Relaxed point defects in LaRuIrSi2 (I-4m2)

Each is one defect in a periodic cell, named by the atoms that it adds and removes. Nearby atoms may have rearranged, and its site needn't be the most stable one. Unless it was free, the lattice is the bulk crystal's, which may come from another functional.

One La vacancy (Ir10La9Ru10Si20), relaxed in PBEsol:
49
Lattice="-8.3018 4.1509 0 -6.2264 -6.2264 -5.0194 -4.1509 0 10.0387" pbc="T T T"
Si -8.286 -4.173 -3.702
Ru -10.378 -4.152 -2.519
Ru -6.225 -4.169 -2.512
Ir -12.463 -2.076 -2.503
Ir -8.305 -2.08 -2.52
Ru -10.384 0.006 -2.51
Si -14.528 -2.076 -1.332
Si -10.386 -2.078 -1.347
Si -6.226 -2.093 -1.349
Si -10.355 2.091 -1.319
La -8.301 -4.142 -0.003
La -12.445 0.01 0.007
La -8.303 0.004 -0.003
La -4.147 0.007 -0.007
Si -14.542 -2.074 1.35
Si -10.383 -2.084 1.347
Si -6.227 -2.076 1.326
Si -10.364 2.096 1.317
Si -6.242 2.099 1.315
Ir -10.379 -4.161 2.504
Ru -16.62 -2.074 2.51
Ru -12.46 -2.078 2.52
Ru -8.301 -2.078 2.51
Ru -4.149 -2.078 2.507
Ir -14.533 0.005 2.516
Ir -10.381 0.005 2.507
Ir -6.22 0.005 2.495
Ir -2.066 -0.002 2.517
Ru -8.301 2.094 2.505
Si -12.43 -4.167 3.705
Si -8.324 -4.166 3.702
Si -12.452 0.002 3.695
Si -8.298 0.016 3.667
Si -4.143 -0.001 3.673
La -14.531 -2.085 5.023
La -10.373 -2.078 5.024
La -6.241 -2.079 5.012
La -10.365 2.066 5.025
La -6.234 2.071 5.019
Si -8.317 -4.174 6.336
Si -12.451 0.01 6.363
Si -8.286 0.001 6.372
Si -4.15 0 6.352
Ir -8.291 -2.087 7.527
Ru -10.372 0.001 7.538
Ru -6.208 -0.001 7.532
Ir -12.453 2.085 7.522
Ir -8.3 2.076 7.543
Si -10.399 2.093 8.72

One Ru vacancy (Ir10La10Ru9Si20), relaxed in PBEsol:
49
Lattice="-8.3018 4.1509 0 -6.2264 -6.2264 -5.0194 -4.1509 0 10.0387" pbc="T T T"
La -6.225 -6.205 -4.982
Si -8.219 -4.153 -3.58
Ru -10.352 -4.165 -2.513
Ir -12.429 -2.101 -2.511
Ir -8.325 -2.051 -2.512
Ru -10.401 0.011 -2.511
Si -6.228 -2.151 -1.443
Si -14.531 -2.003 -1.449
Si -10.377 -2.076 -1.308
Si -10.36 2.087 -1.308
La -8.283 -4.155 -0.034
La -12.48 -0.006 -0.027
La -8.293 -0.007 -0.007
La -4.156 0.006 -0.006
Si -14.531 -2.064 1.333
Si -10.378 -2.074 1.319
Si -6.234 -2.093 1.324
Si -10.386 2.051 1.311
Si -6.214 2.056 1.328
Ir -10.374 -4.147 2.491
Ru -16.606 -2.07 2.516
Ru -12.454 -2.075 2.513
Ru -8.305 -2.08 2.512
Ru -4.165 -2.088 2.499
Ir -14.538 -0.003 2.525
Ir -10.38 -0.005 2.51
Ir -6.227 -0.01 2.512
Ir -2.099 -0.032 2.503
Ru -8.302 2.08 2.509
Si -12.433 -4.144 3.701
Si -8.321 -4.149 3.699
Si -12.452 -0.001 3.694
Si -8.308 0 3.689
Si -4.163 -0.017 3.704
La -14.53 -2.071 5.037
La -6.233 -2.082 5.029
La -10.365 2.08 5.014
La -6.237 2.076 5.011
La -10.375 -2.09 5.056
Si -12.465 0.019 6.343
Si -8.29 0.019 6.35
Si -4.149 0.004 6.337
Si -8.388 -4.146 6.467
Ir -8.279 -2.046 7.535
Ru -10.378 -0.008 7.533
Ru -6.211 0.014 7.541
Ir -12.452 2.081 7.533
Ir -8.297 2.083 7.537
Si -10.379 2.076 8.708

One Ir vacancy (Ir9La10Ru10Si20), relaxed in PBEsol:
49
Lattice="-8.3018 4.1509 0 -6.2264 -6.2264 -5.0194 -4.1509 0 10.0387" pbc="T T T"
Si -8.305 -4.15 -3.705
Ru -10.372 -4.143 -2.512
Ru -6.214 -4.146 -2.539
Ir -12.447 -2.073 -2.512
Ir -8.303 -2.079 -2.517
Ru -10.382 -0.006 -2.482
Si -14.519 -2.051 -1.333
Si -10.374 -2.08 -1.316
Si -6.225 -2.091 -1.346
Si -10.379 2.072 -1.312
La -12.468 -4.138 0.011
La -8.261 -4.143 0.035
La -12.486 0.007 0.039
La -8.283 -0.009 0.013
La -4.17 -0.011 0.009
Si -10.378 -2.073 1.307
Si -10.355 2.097 1.312
Si -6.218 2.073 1.333
Si -6.221 -2.186 1.514
Si -14.529 -1.963 1.504
Ir -10.349 -4.164 2.506
Ru -16.641 -2.124 2.505
Ru -12.418 -2.113 2.515
Ru -8.338 -2.036 2.516
Ru -4.113 -2.026 2.521
Ir -10.406 0.018 2.509
Ir -6.227 -0.006 2.516
Ir -2.061 0.017 2.515
Ru -8.299 2.09 2.51
Si -8.175 -4.159 3.512
Si -12.573 0.005 3.528
Si -12.439 -4.183 3.694
Si -8.318 0.032 3.692
Si -4.14 0.039 3.712
La -10.363 -6.215 5.005
La -14.532 -2.052 4.973
La -10.375 -2.081 4.995
La -6.229 -2.108 4.972
La -10.37 2.072 5.024
Si -8.274 -4.152 6.342
Si -12.478 -0.009 6.341
Si -4.178 -0.014 6.324
Si -8.301 0 6.351
Ir -8.296 -2.08 7.522
Ru -10.385 -0.011 7.516
Ru -6.228 -0.01 7.523
Ir -12.47 2.058 7.52
Ir -8.302 2.083 7.529
Si -10.392 2.042 8.713

One Si vacancy (Ir10La10Ru10Si19), relaxed in PBEsol:
49
Lattice="-8.3018 4.1509 0 -6.2264 -6.2264 -5.0194 -4.1509 0 10.0387" pbc="T T T"
La -14.53 -2.079 -4.981
Si -8.301 -4.147 -3.627
Ru -10.382 -4.158 -2.476
Ru -6.228 -4.206 -2.49
Ir -12.473 -2.074 -2.533
Ir -8.321 -2.061 -2.485
Ru -10.365 0.017 -2.487
Si -10.403 -2.07 -1.328
Si -6.228 -2.086 -1.347
Si -10.362 2.087 -1.313
La -12.511 -0.062 -0.051
La -8.253 -4.209 -0.047
La -8.305 0.025 0.056
La -4.119 -0.012 0.059
Si -10.392 -2.092 1.315
Si -6.233 -2.103 1.328
Si -14.533 -2.085 1.449
Si -10.392 2.042 1.365
Si -6.235 2.063 1.386
Ir -10.381 -4.156 2.496
Ru -8.312 -2.089 2.501
Ru -4.165 -2.117 2.523
Ir -10.406 -0.03 2.519
Ir -6.214 -0.026 2.517
Ir -2.057 -0.02 2.478
Ru -8.313 2.12 2.522
Ru -16.622 -2.082 2.557
Ru -12.449 -2.085 2.56
Ir -14.535 0.002 2.568
Si -8.314 0 3.649
Si -12.437 -4.163 3.715
Si -8.326 -4.145 3.706
Si -12.452 -0.015 3.747
Si -4.128 -0.027 3.675
La -6.236 -2.069 5.034
La -10.326 2.117 4.974
La -6.286 2.113 4.967
La -14.563 -2.079 5.074
La -10.376 -2.113 5.081
Si -4.152 -0.001 6.334
Si -8.301 -4.138 6.409
Si -12.442 0.01 6.352
Si -8.302 0.009 6.356
Ir -8.288 -2.059 7.55
Ru -10.374 0.002 7.542
Ru -6.221 0.006 7.53
Ir -12.442 2.081 7.532
Ir -8.304 2.054 7.589
Si -10.389 2.06 8.742
